Relaxed structures from a DFT study of an O vacancy in amorphous In-Ga-Zn oxide (In:Ga:Zn = 4:2:3)

They can include metastable forms and reference structures, such as a clean host or a free molecule. Learned potentials proposed many of the starting structures, and made any amorphous part.

A periodic cell (Ga16In32O95Zn24, charge +2), relaxed in r2SCAN:
167
Lattice="12.9624 0 0 0 12.9624 0 0 0 12.9624" pbc="T T T"
Zn 4.75 4.262 0.016
In 0.231 5.96 0.147
O 2.379 10.086 0.17
Zn 1.487 11.934 0.502
Zn 2.663 1.749 0.64
O 9.559 12.467 0.598
Zn 5.138 11.696 0.689
O 12.64 12.289 0.867
Ga 9.38 1.29 0.983
O 9.788 5.083 1.017
O 3.125 12.691 1.038
O 12.769 4.112 1.066
O 7.717 7.494 1.075
In 5.811 1.74 1.18
O 4.043 7.391 1.31
O 12.554 9.418 1.253
In 7.534 9.584 1.317
In 11.024 10.989 1.338
Zn 5.914 6.659 1.411
In 9.846 7.211 1.364
O 10.991 1.988 1.525
O 6.01 3.774 1.503
O 0.913 1.823 1.639
Zn 3.522 9.35 1.607
O 5.346 9.988 1.771
O 9.623 9.427 1.936
Zn 10.917 3.963 2.008
O 0.89 6.581 2.026
O 8.028 1.328 2.241
O 5.582 12.863 2.216
O 3.798 2.046 2.255
In 12.774 0.299 2.712
Ga 0.502 3.292 2.802
In 2.765 6.84 2.851
In 12.843 8.182 2.934
O 11.012 7.148 3.029
O 2.198 8.905 3.026
Zn 7.366 12.61 2.981
In 3.498 12.87 3.089
O 6.126 5.982 3.201
O 7.598 10.715 3.194
O 11.145 12.032 3.223
Ga 6.342 4.16 3.254
O 2 3.988 3.746
O 11.882 4.029 3.678
Ga 3.481 2.864 3.836
O 1.412 12.206 3.824
Zn 9.126 9.658 3.941
Zn 8.611 1.897 3.999
O 7.933 3.744 4.033
In 5.69 10.207 3.965
O 0.243 1.806 4.157
Zn 11.259 5.796 4.34
O 3.889 11.162 4.335
Zn 1.898 10.303 4.378
O 5.171 3.319 4.477
Ga 6.615 7.113 4.538
O 5.2 8.264 4.536
O 12.664 9.557 4.462
O 8.218 8.048 4.63
O 7.352 0.502 4.849
O 3.465 1.245 4.807
O 2.916 6.394 4.825
Zn 11.703 2.514 5.142
O 12.919 6.638 5.083
In 11.716 11.326 5.079
O 9.856 2.108 5.425
In 1.322 5.136 5.46
In 1.419 0.565 5.572
In 5.644 1.526 5.611
O 9.71 10.74 5.613
O 9.956 5.57 5.772
O 6.398 10.827 5.889
Zn 8.017 11.852 5.887
In 8.224 4.302 5.973
In 3.632 7.995 5.96
O 12.334 0.063 6.113
O 6.963 6.093 6.101
O 1.866 9.203 6.2
In 12.902 8.34 6.269
Zn 4.297 11.363 6.34
O 12.636 3.739 6.468
In 8.944 7.327 6.472
O 2.459 12.057 6.822
O 4.966 0.204 7.049
O 6.993 2.63 6.954
O 10.873 7.931 7.132
O 12.368 10.291 7.055
O 1.918 1.778 7.199
Zn 11.035 4.558 7.166
O 4.383 9.528 7.187
In 9.018 1.697 7.289
O 1.972 4.723 7.375
O 4.37 6.713 7.5
Zn 6.439 9.765 7.534
In 10.348 9.997 7.634
O 9.327 3.749 7.695
O 8.436 9.154 7.679
Ga 0.976 3.206 7.79
O 8.137 12.734 7.781
Ga 6.264 6.321 7.89
In 1.351 10.705 7.875
Zn 3.272 0.616 7.965
Zn 11.904 12.903 7.966
O 8.266 6.365 8.376
O 0.188 7.574 8.48
Zn 6.19 12.634 8.485
O 10.42 1.022 8.648
O 5.707 4.67 8.637
In 3.554 5.165 8.672
Ga 6.493 3.005 8.769
Ga 11.396 7.151 8.776
O 6.248 7.994 8.767
O 11.101 5.369 8.995
In 4.238 8.576 9.077
O 5.781 10.857 9.091
O 10.759 11.411 9.101
O 0.39 12.28 9.069
O 0.121 2.7 9.323
Ga 9.172 12.377 9.328
Zn 8.985 4.805 9.416
O 5.933 1.388 9.463
O 2.292 9.642 9.467
In 8.274 8.172 9.553
O 2.992 3.616 9.846
O 3.135 0.379 9.862
O 7.961 3.046 9.92
O 10.436 8.273 9.916
O 3.175 6.868 10.008
Zn 12.232 4.269 10.178
In 1.267 7.791 10.183
In 1.171 0.992 10.305
O 8.303 11.037 10.341
Zn 10.749 1.732 10.411
O 9.108 0.46 10.924
In 12.283 11.564 10.874
In 6.327 10.28 11.037
In 4.713 0.941 11.11
O 0.613 5.257 11.139
In 3.048 10.822 11.142
O 4.447 9.043 11.198
O 12.863 9.388 11.213
O 12.148 0.729 11.309
Ga 7.83 1.813 11.288
O 8.748 5.471 11.271
Ga 2.109 4.058 11.356
O 7.533 8.482 11.401
O 11.049 3.377 11.505
O 1.345 11.992 11.502
Ga 11.094 8.765 11.597
O 4.789 11.804 11.739
O 1.465 2.381 11.965
Ga 8.889 11.661 12.026
Zn 7.42 6.658 12.053
In 3.764 7.04 12.128
O 10.598 10.533 12.068
O 6.553 0.986 12.281
O 1.541 7.567 12.289
Ga 9.561 4.249 12.357
O 5.638 6.008 12.495
O 4.291 2.361 12.583
O 2.992 5.056 12.642
O 8.751 2.594 12.725
O 11.295 7.313 12.714
O 7.279 11.004 12.837
In 12.495 2.189 12.926
Ga 0.809 9.16 12.917

A periodic cell (Ga16In32O95Zn24, charge +2), relaxed in HSE06:
167
Lattice="12.9624 0 0 0 12.9624 0 0 0 12.9624" pbc="T T T"
Zn 4.748 4.264 0.022
In 0.226 5.96 0.149
O 2.376 10.071 0.153
Zn 1.493 11.921 0.491
O 9.564 12.47 0.583
Zn 2.657 1.741 0.656
Zn 5.136 11.7 0.683
O 12.651 12.281 0.88
Ga 9.378 1.294 0.975
O 9.796 5.096 1.002
O 12.787 4.12 1.08
O 7.726 7.523 1.064
O 3.122 12.677 1.06
In 5.793 1.746 1.169
O 12.554 9.436 1.237
O 4.027 7.391 1.308
In 7.543 9.603 1.326
In 11.025 11.005 1.33
Zn 5.914 6.679 1.416
In 9.844 7.215 1.36
O 10.986 2.007 1.482
O 5.995 3.76 1.524
O 0.897 1.82 1.649
Zn 3.532 9.356 1.592
O 5.356 9.993 1.777
O 9.626 9.441 1.936
Zn 10.928 3.967 1.986
O 0.876 6.636 2.004
O 8.056 1.321 2.25
O 5.583 12.882 2.195
O 3.789 2.041 2.266
In 12.804 0.274 2.718
Ga 0.489 3.272 2.821
In 2.734 6.886 2.842
In 12.806 8.213 2.906
O 11.011 7.142 3.017
O 2.198 8.933 3.008
Zn 7.35 12.62 2.981
In 3.514 12.871 3.094
O 6.162 5.985 3.198
O 7.587 10.713 3.199
O 11.179 12.013 3.221
Ga 6.333 4.16 3.268
O 11.871 4.021 3.672
Ga 3.474 2.852 3.847
O 1.982 3.96 3.779
O 1.434 12.204 3.827
Zn 9.115 9.658 3.949
Zn 8.601 1.892 4.019
In 5.694 10.196 3.975
O 7.911 3.733 4.062
O 0.222 1.777 4.16
Zn 11.271 5.798 4.345
O 3.915 11.17 4.332
Zn 1.925 10.302 4.382
O 5.158 3.315 4.484
Ga 6.628 7.109 4.546
O 12.641 9.527 4.469
O 5.218 8.262 4.557
O 8.226 8.042 4.653
O 7.326 0.501 4.847
O 3.473 1.232 4.805
O 2.903 6.417 4.8
Zn 11.693 2.526 5.138
O 12.917 6.605 5.136
In 11.717 11.304 5.075
O 9.856 2.076 5.444
In 1.347 5.139 5.467
In 1.418 0.547 5.567
In 5.644 1.535 5.62
O 9.719 10.745 5.617
O 9.945 5.569 5.769
O 6.402 10.819 5.891
Zn 8.008 11.864 5.899
In 8.219 4.307 5.982
In 3.638 7.989 5.965
O 12.365 -0.001 6.12
O 6.964 6.083 6.102
O 1.871 9.189 6.186
In 12.913 8.328 6.268
Zn 4.302 11.364 6.346
O 12.624 3.733 6.474
In 8.955 7.318 6.482
O 2.458 12.047 6.825
O 4.965 0.215 7.047
O 6.992 2.629 6.96
O 10.878 7.923 7.143
O 12.381 10.256 7.063
O 1.907 1.772 7.17
Zn 11.031 4.573 7.17
O 4.375 9.518 7.193
In 9.024 1.712 7.307
O 1.985 4.699 7.367
O 4.356 6.7 7.491
Zn 6.439 9.759 7.532
In 10.358 9.988 7.618
O 9.317 3.756 7.689
O 8.456 9.145 7.678
Ga 0.967 3.192 7.769
O 8.141 12.756 7.783
Ga 6.25 6.314 7.876
In 1.343 10.712 7.868
Zn 3.262 0.625 7.957
Zn 11.899 12.89 7.967
O 8.261 6.367 8.369
O 0.193 7.572 8.499
Zn 6.19 12.645 8.483
O 5.697 4.67 8.624
O 10.424 1.024 8.65
In 3.545 5.174 8.675
O 6.246 7.987 8.734
Ga 6.481 3.007 8.767
Ga 11.403 7.152 8.787
O 11.111 5.371 8.996
In 4.253 8.585 9.078
O 5.796 10.857 9.091
O 10.747 11.404 9.073
O 0.385 12.269 9.079
O 0.157 2.702 9.325
Ga 9.175 12.379 9.321
Zn 8.975 4.809 9.418
O 5.924 1.396 9.472
In 8.275 8.162 9.531
O 2.301 9.665 9.456
O 3.125 0.436 9.859
O 7.944 3.049 9.917
O 3.029 3.658 9.883
O 10.432 8.254 9.93
O 3.178 6.893 10.003
Zn 12.233 4.256 10.182
In 1.289 7.845 10.167
In 1.167 0.991 10.316
O 8.304 11.055 10.342
Zn 10.743 1.705 10.436
O 9.1 0.468 10.914
In 12.301 11.565 10.873
In 6.334 10.285 11.027
In 4.703 0.954 11.108
In 3.057 10.81 11.149
O 0.601 5.215 11.184
O 4.447 9.052 11.184
O 12.865 9.397 11.209
O 12.165 0.721 11.317
Ga 7.82 1.816 11.282
O 8.736 5.463 11.276
Ga 2.108 4.052 11.374
O 7.509 8.476 11.351
O 11.041 3.369 11.506
O 1.363 11.983 11.492
Ga 11.098 8.774 11.592
O 4.782 11.811 11.728
O 1.463 2.373 11.976
Zn 7.41 6.666 12.044
Ga 8.896 11.66 12.018
In 3.753 7.027 12.125
O 10.613 10.545 12.051
O 6.537 1.006 12.275
O 1.531 7.564 12.259
Ga 9.554 4.244 12.356
O 5.629 6.022 12.507
O 4.284 2.356 12.591
O 2.996 5.061 12.648
O 8.739 2.594 12.718
O 11.295 7.338 12.727
O 7.291 10.983 12.823
In 12.502 2.204 12.931
Ga 0.806 9.148 12.908

A periodic cell (Ga16In32O95Zn24), relaxed in r2SCAN:
167
Lattice="12.9624 0 0 0 12.9624 0 0 0 12.9624" pbc="T T T"
O 4.3 2.109 0.025
Ga 0.853 9.117 0.072
In 1.099 5.673 0.264
O 2.401 10.106 0.33
Zn 4.611 4.253 0.515
Zn 2.566 1.861 0.678
Zn 5.441 11.617 0.68
O 9.517 12.293 0.666
O 12.768 11.919 0.81
Zn 1.797 11.962 0.797
O 9.725 5.149 0.902
Ga 9.591 1.121 0.996
In 6.307 1.721 1.025
O 12.873 4.135 1.13
O 7.629 7.505 1.184
O 4.052 7.344 1.34
In 9.792 7.326 1.308
O 12.45 9.023 1.251
In 7.519 9.557 1.4
In 11.037 10.746 1.384
O 11.245 1.682 1.459
O 6.243 3.678 1.519
Zn 5.919 6.667 1.453
O 1.013 1.832 1.737
Zn 3.492 9.198 1.772
O 5.308 10 1.841
Zn 11.198 4.78 1.984
O 5.568 0.036 2.081
O 9.576 9.383 2.108
O 8.196 1.29 2.233
O 1.165 6.389 2.167
O 3.705 4.3 2.381
In 12.602 0.269 2.526
O 11.196 6.744 2.714
In 3.364 12.653 2.788
In 3.091 6.316 2.92
Ga 0.282 3.188 3.018
In 0.053 7.961 3.023
Zn 7.354 12.633 3.001
O 11.071 11.954 3.147
O 2.173 8.795 3.156
O 7.547 10.75 3.213
Ga 6.175 4.134 3.293
O 5.999 5.967 3.288
Ga 3.332 3.08 3.744
O 11.72 4.041 3.667
Zn 9.136 9.757 4.047
In 5.662 10.25 4.04
O 3.11 1.274 4.125
O 12.886 1.655 4.109
Zn 8.651 1.941 4.059
O 7.758 3.688 4.092
O 1.68 3.816 4.11
O 0.927 11.965 4.072
O 3.819 11.225 4.315
Zn 11.222 5.786 4.439
O 12.263 9.347 4.4
Zn 1.899 10.278 4.375
O 5.052 3.172 4.483
Ga 6.615 7.127 4.574
O 8.21 8.07 4.625
O 5.201 8.296 4.582
O 7.376 0.511 4.802
O 2.941 6.298 4.962
O 12.906 6.645 5.048
In 11.856 11.376 5.01
In 1.352 0.599 5.455
Zn 11.603 2.101 5.529
In 5.782 1.59 5.618
O 9.678 2.229 5.65
In 1.256 5.173 5.62
O 9.72 10.886 5.571
O 9.897 5.626 5.787
In 3.564 8.035 5.929
O 6.348 10.968 5.908
Zn 8.041 11.925 5.946
In 8.225 4.301 5.971
O 1.824 9.262 6.129
O 12.253 0.219 6.214
O 6.956 6.136 6.153
In 12.852 8.395 6.229
Zn 4.147 11.433 6.336
O 12.541 3.665 6.546
In 8.913 7.39 6.524
O 4.834 0.308 6.89
O 2.01 1.94 6.948
O 2.336 12.15 6.882
O 6.945 2.719 6.999
O 12.383 10.421 6.964
O 10.873 7.968 7.058
Zn 11.003 4.61 7.213
O 4.293 9.617 7.163
O 4.342 6.788 7.524
Zn 6.357 9.868 7.527
In 10.346 10.007 7.53
O 1.845 4.783 7.567
O 8.355 9.27 7.574
In 8.97 1.867 7.682
Ga 0.929 3.164 7.786
O 9.229 3.972 7.772
O 7.973 12.876 7.85
Zn 3.2 0.763 7.929
Ga 6.284 6.466 7.946
In 1.258 10.749 7.957
Zn 11.848 12.903 8.095
O 0.285 7.804 8.309
Zn 5.992 12.803 8.438
O 10.769 1.504 8.545
O 8.213 6.591 8.464
O 5.761 4.808 8.715
In 3.572 5.208 8.677
O 6.173 8.187 8.723
O 10.486 11.642 8.711
Ga 6.399 3.083 8.802
Ga 11.499 7.379 8.842
O 11.05 5.568 8.929
In 4.128 8.59 9.032
O 5.766 11.032 9.113
O 5.572 1.546 9.336
Ga 8.852 12.075 9.29
O 0.272 12.183 9.344
O 0.387 2.613 9.421
Zn 9.012 5.04 9.384
O 2.267 9.7 9.514
In 8.272 8.465 9.597
O 10.412 8.763 9.58
O 8.025 2.68 9.684
O 3.159 0.33 9.805
O 3.339 3.539 9.844
O 3.131 6.88 10.023
Zn 11.449 2.254 10.093
In 1.166 7.809 10.236
O 8.278 10.651 10.338
In 1.244 0.913 10.367
Zn 11.976 5.211 10.626
O 12.151 7.21 10.739
O 9.007 0.096 10.864
In 6.209 10.24 11.027
In 4.647 1.001 11.139
Ga 8.071 1.647 11.177
Ga 2.219 3.924 11.172
O 0.811 5.099 11.204
O 8.529 5.189 11.232
O 4.362 9.085 11.193
In 3.008 10.805 11.227
O 7.163 8.341 11.313
O 12.2 0.921 11.412
Ga 11.139 8.796 11.374
O 0.022 9.617 11.414
O 11.162 3.642 11.513
In 12.447 11.752 11.468
O 1.618 12.254 11.815
O 4.733 11.86 11.861
O 1.586 2.369 11.995
O 10.672 10.639 12.017
Ga 8.953 11.503 12.019
O 6.585 1.073 12.053
Zn 7.454 6.614 12.05
In 3.9 7.051 12.092
Ga 9.53 4.168 12.361
O 1.708 7.589 12.361
O 9.919 7.917 12.354
O 3.032 4.97 12.566
O 5.638 5.924 12.591
O 8.942 2.389 12.664
O 7.259 10.933 12.828
In 12.539 2.413 12.906

A periodic cell (Ga16In32O95Zn24), relaxed in HSE06:
167
Lattice="12.9624 0 0 0 12.9624 0 0 0 12.9624" pbc="T T T"
O 4.29 2.104 0.018
Ga 0.852 9.109 0.067
In 1.101 5.673 0.247
O 2.403 10.091 0.32
Zn 4.598 4.254 0.529
Zn 2.547 1.885 0.667
Zn 5.437 11.604 0.675
O 9.512 12.29 0.66
Zn 1.791 11.94 0.798
O 12.764 11.927 0.811
O 9.728 5.16 0.896
Ga 9.583 1.118 0.99
In 6.291 1.718 1.028
O 12.875 4.146 1.089
O 7.623 7.538 1.191
O 4.042 7.333 1.343
In 9.773 7.331 1.312
O 12.466 9.049 1.261
O 11.243 1.666 1.442
In 7.523 9.577 1.413
In 11.037 10.749 1.378
O 6.216 3.656 1.546
Zn 5.92 6.683 1.462
O 0.997 1.846 1.745
Zn 3.495 9.193 1.773
O 5.313 9.996 1.853
Zn 11.234 4.821 1.952
O 5.562 0.037 2.065
O 1.147 6.407 2.14
O 9.574 9.398 2.105
O 8.194 1.289 2.228
O 3.691 4.313 2.398
In 12.595 0.274 2.521
O 11.185 6.767 2.713
In 3.357 12.648 2.804
In 3.055 6.322 2.905
Ga 0.274 3.171 3.038
In 0.046 7.971 3.013
Zn 7.331 12.643 3.004
O 2.163 8.792 3.143
O 11.101 11.935 3.144
O 7.532 10.753 3.219
Ga 6.17 4.133 3.312
O 6.039 5.965 3.29
O 11.724 4.052 3.633
Ga 3.324 3.083 3.753
Zn 9.124 9.754 4.05
In 5.66 10.244 4.05
O 3.083 1.278 4.105
O 12.869 1.64 4.115
Zn 8.642 1.941 4.068
O 7.74 3.677 4.127
O 1.672 3.815 4.119
O 0.931 11.963 4.082
O 3.829 11.222 4.315
Zn 11.229 5.782 4.433
O 12.309 9.345 4.415
Zn 1.886 10.259 4.38
O 5.044 3.157 4.488
Ga 6.627 7.122 4.584
O 8.22 8.062 4.645
O 5.22 8.296 4.602
O 7.36 0.515 4.804
O 2.937 6.316 4.941
In 11.87 11.365 5.007
O 12.907 6.636 5.068
In 1.345 0.585 5.454
In 5.796 1.605 5.639
Zn 11.601 2.07 5.561
In 1.273 5.184 5.613
O 9.732 10.886 5.565
O 9.675 2.207 5.666
O 9.897 5.625 5.786
In 3.577 8.03 5.933
O 6.354 10.96 5.906
In 8.23 4.306 5.984
Zn 8.04 11.929 5.951
O 1.84 9.237 6.128
O 12.259 0.194 6.218
O 6.962 6.129 6.157
In 12.871 8.389 6.237
Zn 4.142 11.43 6.338
In 8.927 7.385 6.53
O 12.53 3.649 6.558
O 4.838 0.317 6.886
O 1.996 1.923 6.932
O 2.333 12.14 6.895
O 6.944 2.724 7.013
O 12.399 10.408 6.969
O 10.881 7.974 7.057
Zn 11.003 4.617 7.218
O 4.291 9.61 7.173
O 1.862 4.764 7.538
O 4.338 6.783 7.519
Zn 6.355 9.867 7.529
In 10.353 10.002 7.508
O 8.369 9.264 7.568
In 8.967 1.876 7.694
Ga 0.932 3.155 7.771
O 9.226 3.972 7.773
Zn 3.198 0.765 7.923
Ga 6.283 6.461 7.942
O 7.979 12.885 7.856
In 1.252 10.76 7.976
Zn 11.836 12.894 8.103
O 0.291 7.798 8.309
Zn 5.998 12.809 8.437
O 8.213 6.599 8.454
O 10.745 1.484 8.567
O 5.757 4.808 8.711
In 3.565 5.223 8.668
O 6.168 8.178 8.709
O 10.469 11.626 8.684
Ga 6.394 3.084 8.812
Ga 11.507 7.387 8.842
O 11.051 5.581 8.93
In 4.134 8.592 9.032
O 5.785 11.032 9.121
Ga 8.854 12.074 9.289
O 5.58 1.546 9.356
O 0.398 2.593 9.403
Zn 9.018 5.058 9.381
O 0.267 12.182 9.357
O 2.272 9.708 9.52
In 8.282 8.473 9.572
O 10.412 8.755 9.582
O 8.015 2.679 9.688
O 3.154 0.385 9.81
O 3.331 3.579 9.837
O 3.132 6.895 10.017
Zn 11.47 2.245 10.092
In 1.171 7.814 10.227
O 8.284 10.652 10.338
In 1.242 0.909 10.377
Zn 11.977 5.224 10.63
O 12.167 7.224 10.729
O 8.984 0.091 10.863
In 6.223 10.224 11.018
In 4.651 0.99 11.146
Ga 8.066 1.649 11.179
Ga 2.212 3.929 11.166
O 0.816 5.111 11.193
O 8.528 5.186 11.231
O 4.374 9.077 11.187
In 3.015 10.782 11.244
O 7.183 8.333 11.276
O 12.217 0.919 11.422
Ga 11.146 8.805 11.369
O 0.022 9.622 11.42
O 11.157 3.649 11.506
In 12.462 11.753 11.483
O 1.63 12.237 11.808
O 4.731 11.85 11.852
O 1.569 2.381 11.989
Zn 7.423 6.602 12.021
O 10.683 10.655 12.009
Ga 8.956 11.501 12.013
O 6.579 1.094 12.064
In 3.89 7.046 12.091
O 1.708 7.588 12.348
Ga 9.531 4.172 12.362
O 9.967 7.926 12.38
O 3.024 4.972 12.564
O 5.623 5.936 12.599
O 8.95 2.389 12.656
O 7.261 10.911 12.819
In 12.528 2.418 12.905

A periodic cell (Ga16In32O95Zn24), relaxed in r2SCAN:
167
Lattice="12.9624 0 0 0 12.9624 0 0 0 12.9624" pbc="T T T"
Ga 0.839 9.076 0.043
In 1.103 5.627 0.273
O 2.392 10.055 0.291
Zn 4.631 4.233 0.523
Zn 1.538 11.829 0.624
O 9.551 12.334 0.645
Zn 2.647 1.642 0.653
O 9.83 5.251 0.795
Zn 5.007 11.76 0.787
O 12.643 12.041 0.779
In 9.973 7.486 0.949
Ga 9.601 1.153 0.993
In 6.291 1.699 1.02
O 7.714 7.561 1.093
O 12.876 4.093 1.151
O 3.112 12.714 1.182
O 4.102 7.379 1.32
O 12.528 9.133 1.318
Zn 5.993 6.718 1.413
In 7.476 9.607 1.361
In 11.023 10.813 1.375
O 11.249 1.721 1.484
O 6.272 3.667 1.502
O 1.061 1.811 1.747
Zn 3.492 9.216 1.758
O 5.261 10.082 1.853
Zn 11.219 4.853 1.966
O 9.581 9.429 2.056
O 5.563 0.1 2.218
O 8.196 1.276 2.219
O 1.188 6.367 2.165
O 3.839 4.403 2.469
In 12.637 0.301 2.561
O 11.201 6.831 2.626
Ga 0.346 3.215 2.933
In 3.12 6.413 2.932
In 0.09 7.956 3.01
Zn 7.335 12.631 3.006
O 6.081 6.018 3.232
O 2.238 8.741 3.18
O 7.541 10.743 3.213
O 11.142 11.951 3.19
In 3.389 12.706 3.199
Ga 6.152 4.178 3.255
O 11.747 4.09 3.677
Ga 3.381 3.209 3.824
O 1.301 12.144 3.82
Zn 8.59 1.96 4.017
O 7.759 3.729 4.035
Zn 9.089 9.719 3.999
O 12.885 1.728 4.124
O 1.683 3.877 4.076
In 5.683 10.213 4.058
O 3.198 1.425 4.336
Zn 11.143 5.915 4.356
O 12.605 9.48 4.418
Zn 1.751 10.223 4.384
O 3.84 11.108 4.418
O 5.098 3.285 4.566
Ga 6.628 7.123 4.572
O 5.195 8.267 4.59
O 8.206 8.08 4.661
O 7.368 0.519 4.822
O 2.907 6.318 4.98
O 12.859 6.695 5.021
In 11.734 11.314 5.068
Zn 11.513 2.621 5.159
In 1.284 0.639 5.487
In 5.741 1.601 5.609
O 9.672 2.3 5.566
In 1.212 5.203 5.613
O 9.689 10.804 5.589
O 9.888 5.645 5.745
In 8.199 4.307 5.926
O 6.363 10.935 5.928
Zn 8.026 11.913 5.945
In 3.567 8.034 5.952
O 12.319 0.027 6.155
O 6.94 6.129 6.15
O 1.826 9.249 6.206
In 12.859 8.361 6.301
Zn 4.153 11.402 6.397
O 12.546 3.779 6.515
In 8.892 7.38 6.548
O 4.837 0.297 6.9
O 2.334 12.151 6.858
O 1.947 1.933 6.997
O 6.957 2.7 6.987
O 12.339 10.323 7.025
O 10.846 7.936 7.132
Zn 10.978 4.677 7.194
O 4.309 9.591 7.199
O 4.332 6.77 7.547
In 8.98 1.873 7.595
O 1.843 4.785 7.56
O 8.342 9.26 7.599
Zn 6.345 9.864 7.566
In 10.327 9.967 7.617
O 9.22 3.974 7.716
Ga 0.889 3.192 7.795
O 8.011 12.87 7.83
Zn 3.189 0.758 7.92
Ga 6.265 6.44 7.949
In 1.264 10.74 7.928
Zn 11.822 12.885 8.009
O 0.232 7.7 8.363
Zn 6.013 12.786 8.435
O 10.723 1.435 8.517
O 8.193 6.563 8.463
O 5.748 4.784 8.715
In 3.552 5.186 8.702
Ga 6.421 3.073 8.791
O 6.162 8.15 8.766
O 10.531 11.595 8.808
Ga 11.448 7.316 8.931
O 11.031 5.501 8.957
In 4.113 8.558 9.057
O 5.746 11.027 9.126
O 0.246 12.176 9.235
O 5.624 1.527 9.334
Ga 8.877 12.11 9.296
O 0.326 2.599 9.407
Zn 8.983 4.984 9.368
O 2.241 9.658 9.504
In 8.215 8.461 9.588
O 8.048 2.739 9.698
O 10.349 8.635 9.745
O 3.153 0.35 9.803
O 3.349 3.508 9.864
O 3.107 6.858 10.046
Zn 11.4 2.174 10.079
In 1.207 0.868 10.33
In 1.122 7.782 10.258
O 8.256 10.685 10.308
Zn 12.026 5.077 10.596
O 12.109 7.078 10.827
O 9.031 0.128 10.866
In 4.658 1.027 11.122
In 6.213 10.292 11.077
Ga 8.069 1.669 11.176
Ga 2.268 3.841 11.239
O 0.831 4.986 11.243
O 8.589 5.251 11.226
O 4.391 9.068 11.192
In 3.02 10.789 11.188
In 12.318 11.651 11.25
O 12.176 0.853 11.366
O 7.288 8.381 11.396
O 12.9 9.508 11.405
O 11.168 3.558 11.51
Ga 11.066 8.614 11.569
O 1.461 12.081 11.631
O 4.724 11.861 11.825
O 6.599 1.054 12.047
O 1.609 2.255 11.999
Zn 7.378 6.574 12.004
O 10.606 10.564 12.032
Ga 8.928 11.524 12.022
In 3.878 7.04 12.106
Ga 9.562 4.169 12.339
O 1.683 7.538 12.364
O 3.04 4.947 12.605
O 5.627 5.918 12.575
O 8.928 2.42 12.672
O 7.279 10.983 12.818
O 4.347 2.2 12.926
In 12.567 2.33 12.899
